Relaxed structures: I4/mcm Nb5Si3(110) on Pm-3m ScAl3(111)

4 cells of Nb5Si3(110) on 5 of ScAl3(111), with [001] along [1-21]; the film is strained by +1.7% and −1.1% in the plane and +0.0% along its normal. The learned potential PET-MAD placed the film on the substrate, for up to three pairs of terminations. DFT then relaxed up to 6 Å on each side of the interface, with the rest of the substrate held and the rest of the film rigid, and the same atoms of each slab alone.

The interface (75 Al, 80 Nb, 25 Sc and 48 Si atoms), relaxed in r2SCAN+rVV10:
228
Lattice="0 9.9926 0 -14.423 -4.9963 0 0 0 38.4" pbc="T T F"
Al -12.965 -4.149 7.189
Al -11.54 -1.688 7.19
Al -5.771 -1.688 7.19
Al -13.001 0.847 7.191
Al -10.08 0.848 7.189
Al -7.231 0.847 7.191
Al -4.311 0.848 7.189
Al -1.462 0.847 7.191
Al -8.656 3.308 7.19
Al -2.887 3.308 7.19
Al -10.116 5.843 7.191
Al -7.195 5.844 7.189
Al -4.347 5.843 7.191
Al -1.426 5.844 7.189
Al -0.002 8.304 7.19
Sc -8.659 -1.661 7.276
Sc -11.543 3.335 7.276
Sc -5.774 3.335 7.276
Sc -0.005 3.335 7.276
Sc -2.889 8.331 7.276
Al -12.972 -2.502 9.591
Al -10.109 -2.502 9.591
Al -8.657 0.013 9.589
Al -2.888 0.013 9.589
Al -12.994 2.494 9.591
Al -10.088 2.494 9.591
Al -7.224 2.494 9.591
Al -4.318 2.494 9.591
Al -1.455 2.494 9.591
Al -11.541 5.01 9.589
Al -5.772 5.01 9.589
Al -0.003 5.01 9.589
Al -7.203 7.49 9.591
Al -4.34 7.49 9.591
Al -1.434 7.49 9.591
Sc -11.541 0.001 9.653
Sc -5.772 0.001 9.653
Sc -0.003 0.001 9.653
Sc -8.657 4.997 9.653
Sc -2.888 4.997 9.653
Sc -11.538 -3.331 11.97
Al -12.981 -0.833 11.97
Al -10.096 -0.833 11.97
Al -7.212 -0.833 11.97
Al -4.327 -0.833 11.97
Al -11.538 1.665 11.97
Sc -8.654 1.665 11.97
Al -5.769 1.665 11.97
Sc -2.885 1.665 11.97
Al 0 1.665 11.97
Al -12.981 4.164 11.97
Al -10.096 4.164 11.97
Al -7.212 4.164 11.97
Al -4.327 4.164 11.97
Al -1.442 4.164 11.97
Al -8.654 6.662 11.97
Sc -5.769 6.662 11.97
Al -2.885 6.662 11.97
Sc 0 6.662 11.97
Al -1.442 9.16 11.97
Al -12.982 -4.147 14.341
Al -11.542 -1.677 14.298
Al -5.762 -1.679 14.299
Sc -8.65 -1.627 14.332
Al -12.989 0.824 14.271
Al -4.313 0.824 14.267
Al -10.098 0.858 14.296
Al -7.208 0.861 14.3
Al -14.397 3.308 14.312
Al -2.905 3.306 14.313
Sc -0.039 3.305 14.348
Al -4.323 5.847 14.343
Sc -2.841 8.302 14.347
Al -1.451 0.812 14.358
Sc -11.539 3.344 14.396
Al -8.651 3.348 14.374
Sc -5.764 3.346 14.394
Al -10.091 5.832 14.389
Al -7.212 5.832 14.386
Al -1.429 5.808 14.356
Al -10.019 -2.506 16.65
Al -7.272 -2.505 16.645
Al -2.876 -0.054 16.629
Sc -11.527 0.05 16.556
Sc -5.77 0.052 16.552
Sc -2.849 4.89 16.646
Al -0.005 4.941 16.637
Al -9.943 2.293 16.726
Al -7.352 2.297 16.725
Al -13.098 2.456 16.664
Al -4.203 2.457 16.657
Sc -0.032 9.885 16.654
Al -13.062 -2.395 16.764
Al -11.527 5.244 16.765
Al -5.771 5.245 16.763
Al -4.243 7.597 16.761
Sc -8.648 4.851 16.856
Al -1.425 2.356 17.314
Al -1.456 7.35 17.309
Al -8.647 -0.141 17.354
Nb -11.378 3.36 18.699
Nb -5.913 3.363 18.698
Nb -11.286 -1.642 18.827
Nb -6.008 -1.64 18.828
Nb -4.046 0.865 18.845
Nb -13.202 -4.079 18.887
Nb -13.242 0.863 18.851
Nb -4.093 5.913 18.886
Si -8.648 3.345 19.28
Si -1.396 0.749 19.402
Si -1.472 5.746 19.395
Si -8.647 -1.674 19.527
Nb -10.115 5.882 19.648
Nb -7.179 5.885 19.647
Nb -10.125 0.887 19.718
Nb -7.167 0.885 19.721
Nb -14.393 -1.615 19.812
Nb -14.401 3.352 19.765
Nb -2.892 3.36 19.774
Nb -2.897 8.374 19.81
Si -12.243 -0.376 20.85
Si -5.047 -0.375 20.846
Si -12.242 2.127 20.819
Si -5.048 2.128 20.814
Si -12.227 4.599 20.82
Si -5.069 4.601 20.821
Si -12.241 -2.868 20.861
Si -5.052 7.126 20.86
Nb -14.413 0.878 21.74
Nb -2.879 0.881 21.741
Nb -10.09 3.362 21.697
Nb -7.203 3.358 21.696
Nb -14.4 -4.133 21.757
Nb -10.107 -1.618 21.774
Nb -7.185 -1.618 21.774
Nb -2.894 5.863 21.756
Si -8.647 0.871 21.948
Si -8.645 5.861 21.92
Si -1.445 3.367 21.977
Si -1.424 8.362 21.974
Nb -13.3 -1.625 22.891
Nb -11.206 0.881 22.883
Nb -6.085 0.882 22.882
Nb -13.285 3.369 22.877
Nb -4.008 3.37 22.879
Nb -11.204 5.86 22.87
Nb -6.087 5.861 22.872
Nb -3.994 8.372 22.89
Si -13.488 -4.124 24.314
Nb -8.646 -2.869 24.314
Si -11.016 -1.62 24.314
Si -6.276 -1.626 24.314
Nb -8.645 -0.376 24.314
Nb -1.435 -0.371 24.314
Si -13.488 0.872 24.314
Si -3.804 0.878 24.314
Nb -8.646 2.127 24.314
Nb -1.433 2.122 24.314
Si -11.016 3.376 24.314
Si -6.276 3.37 24.314
Nb -8.645 4.62 24.314
Nb -1.435 4.625 24.314
Si -3.804 5.875 24.314
Nb -1.433 7.118 24.314
Nb -13.283 -1.621 25.762
Nb -11.221 0.875 25.762
Nb -6.071 0.877 25.762
Nb -13.283 3.375 25.762
Nb -4.01 3.373 25.762
Nb -11.221 5.871 25.762
Nb -6.071 5.873 25.762
Nb -4.01 8.369 25.762
Si -8.645 0.876 26.656
Si -1.433 3.374 26.656
Si -8.645 5.872 26.656
Si -1.433 8.37 26.656
Nb -14.353 -4.122 26.843
Nb -10.15 -1.622 26.842
Nb -7.141 -1.624 26.843
Nb -14.353 0.874 26.843
Nb -2.938 0.876 26.842
Nb -10.15 3.374 26.842
Nb -7.141 3.372 26.843
Nb -2.938 5.873 26.842
Si -12.251 -2.872 27.891
Si -12.251 -0.373 27.891
Si -5.04 -0.374 27.891
Si -12.251 2.125 27.891
Si -5.04 2.125 27.891
Si -12.251 4.623 27.891
Si -5.04 4.623 27.891
Si -5.04 7.121 27.891
Nb -14.407 -1.625 28.797
Nb -10.094 0.875 28.796
Nb -7.195 0.873 28.797
Nb -14.407 3.372 28.797
Nb -2.883 3.373 28.796
Nb -10.094 5.871 28.796
Nb -7.195 5.87 28.797
Nb -2.883 8.37 28.796
Si -8.646 -1.626 28.994
Si -1.435 0.872 28.994
Si -8.646 3.371 28.994
Si -1.435 5.869 28.994
Nb -13.296 -4.123 30.035
Nb -11.211 -1.623 30.037
Nb -6.084 -1.625 30.035
Nb -13.296 0.873 30.035
Nb -4 0.875 30.037
Nb -11.211 3.373 30.037
Nb -6.084 3.372 30.035
Nb -4 5.872 30.037
Nb -8.646 -2.862 31.256
Si -13.544 -1.625 31.296
Nb -8.649 -0.387 31.255
Nb -1.435 -0.363 31.256
Si -10.962 0.878 31.293
Si -6.333 0.874 31.296
Nb -8.646 2.135 31.256
Nb -1.438 2.111 31.255
Si -13.544 3.372 31.296
Si -3.751 3.376 31.293
Nb -8.649 4.609 31.255
Nb -1.435 4.633 31.256
Si -10.962 5.874 31.293
Si -6.333 5.87 31.296
Nb -1.438 7.107 31.255
Si -3.751 8.372 31.293

The strained slab of I4/mcm Nb5Si3(110) alone (80 Nb and 48 Si atoms), relaxed in r2SCAN+rVV10:
128
Lattice="0 9.9926 0 -14.423 -4.9963 0 0 0 25.6" pbc="T T F"
Nb -13.142 -4.119 6.539
Nb -11.356 -1.624 6.54
Nb -5.93 -1.621 6.539
Nb -13.142 0.877 6.539
Nb -4.144 0.874 6.539
Nb -11.356 3.372 6.539
Nb -5.931 3.375 6.539
Nb -4.144 5.87 6.54
Si -8.643 -1.622 7.082
Si -1.432 0.876 7.082
Si -8.643 3.374 7.082
Si -1.432 5.872 7.082
Nb -14.349 -1.623 7.57
Nb -10.149 0.877 7.57
Nb -7.137 0.875 7.569
Nb -14.349 3.373 7.57
Nb -2.938 3.374 7.57
Nb -10.149 5.873 7.57
Nb -7.137 5.871 7.57
Nb -2.937 8.371 7.57
Si -12.249 -2.872 8.571
Si -12.249 -0.373 8.571
Si -5.037 -0.374 8.571
Si -12.249 2.125 8.571
Si -5.037 2.125 8.571
Si -12.249 4.623 8.571
Si -5.037 4.623 8.572
Si -5.037 7.121 8.571
Nb -14.405 -4.122 9.449
Nb -10.093 -1.621 9.449
Nb -7.193 -1.624 9.449
Nb -14.405 0.874 9.449
Nb -2.882 0.877 9.449
Nb -10.093 3.376 9.449
Nb -7.193 3.372 9.449
Nb -2.882 5.874 9.449
Si -8.643 0.876 9.72
Si -1.432 3.374 9.72
Si -8.643 5.872 9.72
Si -1.432 8.37 9.72
Nb -13.272 -1.623 10.623
Nb -11.226 0.877 10.623
Nb -6.06 0.875 10.623
Nb -13.272 3.373 10.623
Nb -4.015 3.375 10.623
Nb -11.226 5.873 10.623
Nb -6.06 5.871 10.623
Nb -4.015 8.371 10.623
Si -13.485 -4.124 12.06
Nb -8.644 -2.869 12.06
Si -11.014 -1.619 12.06
Si -6.274 -1.626 12.06
Nb -8.642 -0.376 12.06
Nb -1.432 -0.371 12.06
Si -13.485 0.872 12.06
Si -3.802 0.879 12.06
Nb -8.644 2.127 12.06
Nb -1.431 2.122 12.06
Si -11.014 3.377 12.06
Si -6.274 3.37 12.06
Nb -8.642 4.62 12.06
Nb -1.432 4.626 12.06
Si -3.802 5.875 12.06
Nb -1.431 7.119 12.06
Nb -13.28 -1.621 13.508
Nb -11.219 0.875 13.509
Nb -6.069 0.878 13.508
Nb -13.28 3.376 13.508
Nb -4.007 3.374 13.509
Nb -11.219 5.872 13.509
Nb -6.069 5.874 13.508
Nb -4.007 8.37 13.509
Si -8.642 0.876 14.402
Si -1.431 3.374 14.402
Si -8.642 5.872 14.402
Si -1.431 8.37 14.402
Nb -14.35 -4.122 14.589
Nb -10.147 -1.621 14.589
Nb -7.139 -1.624 14.589
Nb -14.35 0.874 14.589
Nb -2.936 0.877 14.589
Nb -10.147 3.375 14.589
Nb -7.139 3.372 14.589
Nb -2.936 5.873 14.589
Si -12.249 -2.871 15.638
Si -12.249 -0.373 15.638
Si -5.037 -0.373 15.638
Si -12.249 2.125 15.638
Si -5.037 2.125 15.638
Si -12.249 4.624 15.638
Si -5.037 4.623 15.638
Si -5.037 7.122 15.638
Nb -14.404 -1.624 16.544
Nb -10.092 0.875 16.542
Nb -7.193 0.874 16.544
Nb -14.404 3.372 16.544
Nb -2.88 3.374 16.542
Nb -10.092 5.872 16.542
Nb -7.193 5.87 16.544
Nb -2.88 8.37 16.542
Si -8.643 -1.625 16.74
Si -1.432 0.873 16.74
Si -8.643 3.371 16.74
Si -1.432 5.869 16.74
Nb -13.293 -4.122 17.781
Nb -11.209 -1.623 17.784
Nb -6.082 -1.624 17.781
Nb -13.293 0.874 17.781
Nb -3.997 0.876 17.784
Nb -11.209 3.374 17.784
Nb -6.082 3.372 17.781
Nb -3.997 5.872 17.784
Nb -8.644 -2.861 19.002
Si -13.542 -1.624 19.043
Nb -8.646 -0.387 19.001
Nb -1.432 -0.363 19.002
Si -10.96 0.878 19.04
Si -6.33 0.874 19.043
Nb -8.644 2.135 19.002
Nb -1.435 2.111 19.001
Si -13.542 3.372 19.043
Si -3.748 3.376 19.04
Nb -8.646 4.609 19.001
Nb -1.432 4.633 19.002
Si -10.96 5.874 19.04
Si -6.33 5.87 19.043
Nb -1.435 7.107 19.001
Si -3.748 8.372 19.04

The interface (75 Al, 80 Nb, 25 Sc and 48 Si atoms), relaxed in r2SCAN+rVV10:
228
Lattice="0 9.9926 0 -14.423 -4.9963 0 0 0 38.4" pbc="T T F"
Al -12.965 -4.149 7.048
Al -11.54 -1.688 7.05
Al -5.771 -1.688 7.05
Al -10.08 0.848 7.048
Al -4.311 0.848 7.048
Al -8.656 3.308 7.05
Al -2.887 3.308 7.05
Al -7.195 5.844 7.048
Al -1.426 5.844 7.048
Al -0.002 8.304 7.05
Sc -8.659 -1.661 7.135
Al -13.001 0.847 7.051
Al -7.231 0.847 7.051
Al -1.462 0.847 7.051
Sc -11.543 3.335 7.135
Sc -5.774 3.335 7.135
Sc -0.005 3.335 7.135
Al -10.116 5.843 7.051
Al -4.347 5.843 7.051
Sc -2.889 8.331 7.135
Al -8.657 0.013 9.449
Al -2.888 0.013 9.449
Al -11.541 5.01 9.449
Al -5.772 5.01 9.449
Al -0.003 5.01 9.449
Al -12.972 -2.502 9.451
Al -10.109 -2.502 9.451
Sc -11.541 0.001 9.513
Sc -5.772 0.001 9.513
Sc -0.003 0.001 9.513
Al -12.994 2.494 9.451
Al -10.088 2.494 9.451
Al -7.224 2.494 9.451
Al -4.318 2.494 9.451
Al -1.455 2.494 9.451
Sc -8.657 4.997 9.513
Sc -2.888 4.997 9.513
Al -7.203 7.49 9.451
Al -4.34 7.49 9.451
Al -1.434 7.49 9.451
Sc -11.538 -3.331 11.83
Al -12.981 -0.833 11.83
Al -10.096 -0.833 11.83
Al -7.212 -0.833 11.83
Al -4.327 -0.833 11.83
Al -11.538 1.665 11.83
Sc -8.654 1.665 11.83
Al -5.769 1.665 11.83
Sc -2.885 1.665 11.83
Al 0 1.665 11.83
Al -12.981 4.164 11.83
Al -10.096 4.164 11.83
Al -7.212 4.164 11.83
Al -4.327 4.164 11.83
Al -1.442 4.164 11.83
Al -8.654 6.662 11.83
Sc -5.769 6.662 11.83
Al -2.885 6.662 11.83
Sc 0 6.662 11.83
Al -1.442 9.16 11.83
Al -12.97 -4.138 14.13
Al -1.45 0.833 14.124
Al -8.653 3.278 14.095
Al -2.879 3.319 14.121
Al -10.135 5.85 14.1
Al -7.176 5.847 14.095
Al -1.434 5.828 14.12
Al -4.341 5.856 14.136
Al -0.005 8.318 14.118
Sc -14.397 -1.671 14.211
Sc -8.654 -1.681 14.15
Al -10.15 0.833 14.245
Al -7.157 0.834 14.246
Sc -2.913 8.322 14.212
Al -11.538 -1.633 14.266
Al -5.771 -1.629 14.263
Al -12.966 0.822 14.333
Al -4.343 0.821 14.331
Sc -11.58 3.375 14.379
Sc -5.729 3.375 14.378
Sc -8.655 4.959 16.189
Sc -14.364 4.992 16.349
Sc -2.941 4.992 16.349
Al -8.654 -0.004 16.368
Al -1.493 2.472 16.377
Al -1.387 7.467 16.374
Al -10.081 -2.615 16.54
Al -7.228 7.376 16.537
Al -2.806 -0.008 16.595
Al -10.011 2.478 16.579
Al -7.297 2.475 16.579
Al -0.074 4.985 16.595
Sc -5.827 -0.051 16.967
Sc -11.478 -0.048 16.968
Al -11.286 4.898 17.302
Al -6.029 4.893 17.306
Al -13.398 -2.493 17.417
Al -13.278 2.505 17.384
Al -4.033 2.506 17.381
Al -3.9 7.509 17.419
Nb -8.655 -1.282 18.799
Nb -8.653 1.203 18.8
Nb -8.652 3.716 18.839
Nb -8.653 6.198 18.818
Si -11.059 -2.441 18.913
Si -13.531 -0.047 18.947
Si -3.775 -0.042 18.946
Nb -1.36 1.22 18.857
Si -11.041 2.366 18.944
Si -6.265 2.365 18.943
Nb -1.574 3.726 18.867
Si -13.392 4.998 18.887
Si -3.915 4.997 18.887
Nb -1.522 6.215 18.852
Si -6.249 7.552 18.911
Nb -1.312 8.722 18.866
Nb -11.194 4.952 20.241
Nb -6.114 4.957 20.241
Nb -13.293 -2.525 20.281
Nb -11.229 -0.04 20.256
Nb -6.078 -0.036 20.255
Nb -13.288 2.46 20.277
Nb -4.018 2.465 20.278
Nb -4.016 7.47 20.278
Si -8.653 -0.044 21.142
Si -1.446 2.466 21.18
Si -8.654 4.97 21.178
Si -1.44 7.462 21.177
Nb -10.118 -2.529 21.407
Nb -14.399 -0.032 21.43
Nb -2.908 -0.036 21.428
Nb -10.109 2.443 21.422
Nb -7.198 2.448 21.421
Nb -14.378 4.971 21.396
Nb -2.93 4.968 21.396
Nb -7.192 7.471 21.406
Si -12.246 -3.788 22.359
Si -12.257 -1.285 22.371
Si -5.052 -1.284 22.369
Si -12.256 1.212 22.37
Si -5.051 1.213 22.369
Si -12.247 3.716 22.358
Si -5.061 3.717 22.358
Si -5.062 6.207 22.359
Nb -14.386 -2.536 23.382
Nb -10.126 -0.041 23.372
Nb -7.182 -0.037 23.372
Nb -14.385 2.466 23.38
Nb -2.923 2.467 23.381
Nb -10.127 4.959 23.385
Nb -7.182 4.961 23.384
Nb -2.922 7.455 23.382
Si -8.654 -2.536 23.59
Si -1.435 -0.036 23.585
Si -8.654 2.461 23.596
Si -1.45 4.959 23.585
Nb -11.229 -2.535 24.469
Nb -13.29 -0.035 24.469
Nb -4.018 -0.037 24.469
Nb -11.229 2.461 24.469
Nb -6.079 2.463 24.469
Nb -13.29 4.961 24.469
Nb -4.018 4.959 24.469
Nb -6.079 7.459 24.469
Si -13.496 -2.539 25.917
Nb -8.655 -1.284 25.917
Si -11.024 -0.034 25.917
Si -6.284 -0.041 25.917
Nb -8.653 1.209 25.917
Nb -1.443 1.214 25.917
Si -13.496 2.458 25.917
Si -3.812 2.464 25.917
Nb -8.655 3.713 25.917
Nb -1.441 3.708 25.917
Si -11.024 4.962 25.917
Si -6.284 4.956 25.917
Nb -8.653 6.206 25.917
Nb -1.443 6.211 25.917
Si -3.812 7.46 25.917
Nb -1.441 8.704 25.917
Nb -11.209 -2.534 27.325
Nb -13.309 -0.039 27.325
Nb -3.997 -0.036 27.325
Nb -11.209 2.462 27.325
Nb -6.097 2.459 27.325
Nb -13.309 4.957 27.325
Nb -3.997 4.96 27.325
Nb -6.097 7.455 27.325
Si -8.653 -2.536 28.228
Si -1.441 -0.038 28.228
Si -8.653 2.46 28.228
Si -1.441 4.958 28.228
Nb -14.402 -2.538 28.489
Nb -10.113 -0.036 28.491
Nb -7.191 -0.04 28.489
Nb -14.402 2.458 28.489
Nb -2.901 2.462 28.491
Nb -10.113 4.96 28.491
Nb -7.191 4.957 28.489
Nb -2.901 7.458 28.491
Si -12.257 -3.784 29.371
Si -12.259 -1.286 29.374
Si -5.046 -1.286 29.371
Si -12.257 1.212 29.371
Si -5.047 1.212 29.374
Si -12.259 3.71 29.374
Si -5.046 3.71 29.371
Si -5.047 6.208 29.374
Nb -10.171 -2.534 30.387
Nb -14.345 -0.038 30.388
Nb -2.959 -0.036 30.387
Nb -10.171 2.462 30.387
Nb -7.133 2.461 30.388
Nb -14.345 4.959 30.388
Nb -2.959 4.96 30.387
Nb -7.133 7.457 30.388
Si -8.654 -0.038 30.853
Si -1.442 2.46 30.853
Si -8.654 4.959 30.853
Si -1.442 7.457 30.853
Nb -13.132 -2.542 31.419
Nb -11.388 -0.038 31.418
Nb -5.92 -0.044 31.419
Nb -13.132 2.454 31.419
Nb -4.177 2.46 31.418
Nb -11.388 4.958 31.418
Nb -5.92 4.952 31.419
Nb -4.177 7.457 31.418

The strained slab of I4/mcm Nb5Si3(110) alone (80 Nb and 48 Si atoms), relaxed in r2SCAN+rVV10:
128
Lattice="0 9.9926 0 -14.423 -4.9963 0 0 0 25.6" pbc="T T F"
Si -10.953 -2.534 6.581
Nb -8.658 -1.271 6.578
Si -13.573 -0.046 6.581
Si -3.741 -0.036 6.581
Nb -8.655 1.189 6.576
Nb -1.447 1.227 6.577
Si -10.953 2.462 6.581
Si -6.361 2.452 6.581
Nb -8.658 3.725 6.578
Nb -1.444 3.687 6.577
Si -13.573 4.951 6.581
Si -3.741 4.96 6.581
Nb -8.656 6.185 6.576
Nb -1.447 6.224 6.577
Si -6.361 7.449 6.581
Nb -1.444 8.683 6.577
Nb -13.328 -2.543 7.782
Nb -11.198 -0.037 7.782
Nb -6.116 -0.044 7.782
Nb -13.328 2.454 7.782
Nb -3.986 2.461 7.782
Nb -11.198 4.959 7.782
Nb -6.116 4.952 7.782
Nb -3.986 7.457 7.782
Si -8.657 -0.041 8.853
Si -1.446 2.457 8.853
Si -8.657 4.956 8.853
Si -1.446 7.453 8.853
Nb -10.091 -2.543 9.077
Nb -2.88 -0.045 9.077
Nb -10.091 2.453 9.077
Nb -7.222 2.462 9.077
Nb -2.88 4.951 9.077
Nb -0.01 4.96 9.077
Nb -7.222 7.458 9.077
Nb -0.01 9.956 9.077
Si -12.262 -3.788 9.936
Si -12.262 -1.29 9.935
Si -5.051 -1.29 9.936
Si -12.262 1.208 9.936
Si -5.051 1.208 9.935
Si -12.262 3.707 9.935
Si -5.051 3.706 9.936
Si -5.051 6.205 9.935
Nb -14.353 -2.539 10.989
Nb -10.171 -0.041 10.99
Nb -7.142 -0.041 10.989
Nb -14.353 2.457 10.989
Nb -2.96 2.457 10.99
Nb -10.171 4.955 10.99
Nb -7.142 4.955 10.989
Nb -2.96 7.454 10.99
Si -8.657 -2.539 11.23
Si -1.445 -0.041 11.23
Si -8.657 2.457 11.23
Si -1.445 4.955 11.23
Nb -11.232 -2.54 12.084
Nb -13.293 -0.04 12.084
Nb -4.021 -0.042 12.084
Nb -11.232 2.456 12.084
Nb -6.081 2.458 12.084
Nb -13.293 4.957 12.084
Nb -4.021 4.955 12.084
Nb -6.081 7.455 12.084
Si -13.499 -2.543 13.533
Nb -8.657 -1.288 13.533
Si -11.027 -0.039 13.532
Si -6.287 -0.045 13.533
Nb -8.655 1.205 13.532
Nb -1.446 1.21 13.533
Si -13.499 2.453 13.533
Si -3.815 2.459 13.532
Nb -8.657 3.708 13.533
Nb -1.444 3.703 13.532
Si -11.027 4.957 13.532
Si -6.287 4.951 13.533
Nb -8.655 6.201 13.532
Nb -1.446 6.206 13.533
Si -3.815 7.455 13.532
Nb -1.444 8.699 13.532
Nb -11.211 -2.539 14.941
Nb -13.311 -0.044 14.941
Nb -4 -0.041 14.941
Nb -11.211 2.457 14.941
Nb -6.1 2.454 14.941
Nb -13.311 4.952 14.941
Nb -4 4.956 14.941
Nb -6.1 7.45 14.941
Si -8.656 -2.541 15.844
Si -1.444 -0.043 15.844
Si -8.656 2.455 15.844
Si -1.444 4.953 15.844
Nb -14.405 -2.542 16.105
Nb -10.115 -0.041 16.107
Nb -7.194 -0.044 16.105
Nb -14.405 2.454 16.105
Nb -2.904 2.457 16.107
Nb -10.115 4.955 16.107
Nb -7.194 4.952 16.105
Nb -2.904 7.453 16.107
Si -12.26 -3.789 16.987
Si -12.261 -1.291 16.989
Si -5.048 -1.291 16.987
Si -12.26 1.207 16.987
Si -5.05 1.207 16.989
Si -12.261 3.705 16.989
Si -5.048 3.705 16.987
Si -5.05 6.203 16.989
Nb -10.174 -2.538 18.002
Nb -14.347 -0.042 18.004
Nb -2.962 -0.04 18.002
Nb -10.174 2.458 18.002
Nb -7.136 2.456 18.004
Nb -14.347 4.954 18.004
Nb -2.962 4.956 18.002
Nb -7.136 7.452 18.004
Si -8.656 -0.042 18.468
Si -1.445 2.456 18.468
Si -8.656 4.954 18.468
Si -1.445 7.452 18.468
Nb -13.134 -2.546 19.035
Nb -11.391 -0.042 19.034
Nb -5.923 -0.048 19.035
Nb -13.134 2.45 19.035
Nb -4.179 2.456 19.034
Nb -5.923 4.948 19.035
Nb -11.391 4.954 19.034
Nb -4.179 7.452 19.034
